Relaxed structures from a DFT study of one HF molecule in hydrogenated amorphous silicon carbonitride (SiCN:H) with 21% H (modelled as Si46N32C26H28)

They can include metastable forms, forms that only their symmetry keeps from distorting, and reference structures, such as a clean host or a free molecule. Many lattices were held, and may come from another functional. Learned potentials proposed many of the starting structures, and made any amorphous part.

A cell of the film with one added HF (26 C, 1 F, 29 H, 32 N and 46 Si atoms), relaxed in r2SCAN+rVV10:
134
Lattice="11.3335 0.0023 -0.0803 0.0021 11.3326 0.0532 -0.0801 0.0533 11.3846" pbc="T T T"
H 5.233 6.603 0.027
C 6.949 3.199 0.133
H 10.341 8.051 0.109
N 0.346 1.193 0.206
H 0.223 5.061 0.381
Si 2.81 4.604 0.601
H 6.842 4.139 0.683
Si 10.501 4.106 0.808
H 2.69 10.924 0.811
F 5.347 6.128 0.855
C 2.565 2.896 1.039
H 8.438 5.56 1.013
N 7.074 0.027 1.267
N 4.907 1.44 1.326
N 9.194 1.542 1.347
Si 6.536 1.786 1.419
C 10.19 10.434 1.438
Si 10.876 1.145 1.643
H 1.583 3.078 1.624
C 9.081 4.977 1.684
N 11.22 3.073 1.956
Si 8.656 11.32 1.962
C 2.579 5.481 2.235
H 1.583 5.956 2.24
H 10.572 9.716 2.181
Si 3.742 2.197 2.318
H 9.59 5.725 2.327
H 3.302 6.296 2.373
H 6.577 8.202 2.425
N 7.039 2.584 2.825
H 1.965 0.657 2.868
N 2.979 0.776 2.89
Si 8.082 4.07 3.028
H 6.101 5.342 2.976
H 8.253 8.301 2.993
C 7.203 8.318 3.32
H 2.342 8.539 3.321
C 11.216 0.94 3.59
Si 10.937 2.849 3.612
N 4.225 3.365 3.615
C 6.769 5.121 3.834
C 8.298 11.254 3.763
Si 2.753 4.381 3.874
N 4.953 9.979 3.928
Si 7.877 1.767 4.133
Si 6.777 9.992 4.1
Si 3.784 11.307 4.239
C 9.168 3.168 4.268
N 2.523 8.486 4.324
C 1.329 3.311 4.531
Si 10.131 11.004 4.484
Si 6.927 6.924 4.56
Si 5.711 3.675 4.671
H 4.677 0.988 4.789
H 2.435 6.467 4.792
Si 4.224 8.652 4.847
N 10.865 9.385 4.87
Si 1.214 1.382 4.994
N 2.948 5.618 5.073
N 5.237 7.217 5.11
N 6.742 2.243 5.418
Si 1.344 9.269 5.448
C 2.276 11.165 5.387
N 8.325 7.238 5.657
N 6.947 10.073 5.827
N 10.5 4.75 5.934
Si 9.854 8.207 5.862
N 9.699 0.17 6.01
Si 9.023 3.914 6.004
Si 4.31 6.014 6.038
H 10.913 7.225 6.043
Si 0.646 3.851 6.211
N 5.155 4.528 6.159
H 10.587 5.569 6.525
C 4.096 9.267 6.542
C 0.474 2.018 6.64
Si 8.39 10.557 6.637
H 3.349 3.067 6.713
N 7.774 4.88 6.872
N 1.542 8.499 6.956
Si 5.691 10.031 7.017
Si 3.091 10.803 7.001
Si 10.196 1.434 7.064
Si 7.379 1.884 7.063
N 8.957 2.584 7.077
Si 8.402 6.422 7.244
H 1.631 5.817 7.355
C 9.168 9.088 7.432
Si 6.224 4.345 7.501
H 9.824 6.411 7.626
Si 3.075 8.253 7.648
N 7.71 0.286 7.709
C 3.198 2.713 7.737
C 1.231 4.861 7.694
N 3.877 6.642 7.693
C 4.649 11.363 7.887
Si 1.661 1.677 8.009
H 10.111 9.363 7.974
C 6.254 2.679 8.158
H 0.294 5.089 8.228
Si 4.651 1.776 8.33
C 1.777 11.162 8.301
N 6.232 9.241 8.486
N 7.753 7.004 8.731
C 10.319 0.815 8.83
Si 7.851 8.703 8.826
Si 0.125 10.775 8.828
Si 2.272 3.937 8.888
N 5.618 4.887 9.1
Si 8.663 0.155 9.154
Si 4.351 6.024 9.25
H 7.008 6.478 9.183
N 3.348 9.053 9.324
Si 4.887 9.993 9.267
H 7.106 1.629 9.553
C 1.295 2.554 9.614
Si 5.907 3.276 9.906
Si 2.15 10.198 9.908
N 4.613 2.075 10.078
Si 10.968 2.085 10.125
H 2.138 6.014 10.129
H 4.853 7.155 10.115
C 2.909 5.218 10.206
N 0.365 9.799 10.192
C 8.497 9.844 10.195
C 7.766 1.157 10.266
N 9.871 3.288 10.742
N 5.433 10.702 10.72
C 2.772 0.068 11.138
Si 7.102 10.939 11.064
Si 4.463 0.743 11.182
Si 1.858 1.692 11.177
Si 10.186 9.56 11.194
Si 8.5 2.411 11.318

A cell of the film with one added HF (26 C, 1 F, 29 H, 32 N and 46 Si atoms), relaxed in r2SCAN+rVV10:
134
Lattice="11.3335 0.0023 -0.0803 0.0021 11.3326 0.0532 -0.0801 0.0533 11.3846" pbc="T T T"
Si 8.564 2.355 -0.048
H 10.319 8.05 0.111
N 0.321 1.183 0.213
C 6.929 3.188 0.158
F 6.584 6.245 0.165
H 0.276 5.007 0.411
Si 2.725 4.593 0.599
H 6.835 4.118 0.725
Si 10.499 4.09 0.831
H 2.665 10.918 0.819
C 2.531 2.885 1.055
H 8.468 5.584 1.061
N 7.054 0.021 1.279
N 4.888 1.44 1.341
N 9.176 1.535 1.36
Si 6.518 1.776 1.438
C 10.171 10.428 1.449
Si 10.858 1.134 1.655
H 1.549 3.047 1.652
C 9.1 4.976 1.717
N 11.206 3.048 1.973
Si 8.637 11.315 1.974
C 2.602 5.485 2.237
H 10.55 9.707 2.191
Si 3.721 2.198 2.33
H 1.668 6.069 2.266
H 9.621 5.697 2.381
H 3.408 6.228 2.358
H 6.557 8.211 2.424
N 7.027 2.581 2.84
H 1.946 0.657 2.882
N 2.959 0.778 2.903
Si 8.075 4.066 3.042
H 6.091 5.337 2.976
H 8.23 8.303 2.996
C 7.18 8.322 3.323
H 2.33 8.555 3.328
C 11.199 0.934 3.603
Si 10.918 2.839 3.63
N 4.207 3.366 3.629
C 6.754 5.121 3.842
C 8.279 11.253 3.774
Si 2.736 4.382 3.882
N 4.934 9.983 3.937
Si 6.756 9.994 4.107
Si 7.859 1.765 4.152
C 9.151 3.162 4.288
N 2.505 8.491 4.332
Si 3.766 11.31 4.251
C 1.309 3.315 4.54
Si 10.111 11.008 4.496
Si 6.908 6.93 4.564
Si 5.693 3.68 4.692
H 4.66 0.991 4.798
H 2.418 6.469 4.796
Si 4.206 8.656 4.857
N 10.849 9.395 4.884
Si 1.196 1.383 5.006
N 2.93 5.62 5.078
N 5.219 7.219 5.118
N 6.723 2.252 5.436
C 2.259 11.168 5.399
Si 1.328 9.276 5.457
N 8.316 7.247 5.652
N 6.924 10.083 5.835
N 10.477 4.762 5.94
Si 9.837 8.222 5.869
N 9.669 0.193 6.013
Si 9.004 3.921 6.018
Si 4.285 6.019 6.052
H 10.893 7.24 6.069
Si 0.624 3.859 6.218
N 5.138 4.537 6.183
H 10.571 5.585 6.525
C 0.451 2.026 6.648
C 4.079 9.272 6.552
Si 8.364 10.577 6.641
H 3.327 3.076 6.726
N 7.752 4.892 6.88
N 1.525 8.506 6.963
Si 5.67 10.042 7.026
Si 3.07 10.805 7.014
Si 10.173 1.446 7.076
Si 7.356 1.901 7.083
N 8.936 2.6 7.102
Si 8.381 6.436 7.238
H 1.607 5.822 7.371
C 9.155 9.112 7.434
Si 6.208 4.367 7.53
N 7.686 0.301 7.72
C 3.174 2.72 7.75
C 1.203 4.865 7.704
H 9.794 6.428 7.652
N 3.846 6.637 7.696
Si 3.057 8.255 7.655
C 4.626 0.039 7.843
Si 1.637 1.682 8.019
H 10.103 9.394 7.966
C 6.227 2.698 8.18
H 0.264 5.092 8.235
Si 4.625 1.783 8.343
C 1.752 11.169 8.308
N 6.217 9.257 8.493
N 7.707 7.028 8.706
C 10.298 0.821 8.838
Si 7.84 8.728 8.824
Si 0.101 10.78 8.835
Si 2.242 3.94 8.899
H 6.818 6.645 9.004
Si 8.643 0.163 9.163
N 5.619 4.922 9.164
Si 4.309 6.06 9.284
N 3.324 9.068 9.321
Si 4.867 9.995 9.278
H 7.082 1.633 9.572
C 1.271 2.553 9.626
Si 5.883 3.267 9.932
Si 2.127 10.203 9.913
N 4.588 2.076 10.093
Si 10.945 2.084 10.135
H 2.113 6.02 10.137
H 4.748 7.196 10.102
C 2.868 5.208 10.218
N 0.343 9.803 10.198
C 8.482 9.851 10.201
C 7.746 1.159 10.28
H 6.436 5.86 10.706
N 5.413 10.708 10.728
N 9.854 3.29 10.762
C 2.75 0.066 11.148
Si 7.082 10.937 11.075
Si 4.44 0.741 11.197
Si 1.833 1.685 11.188
Si 10.167 9.56 11.201
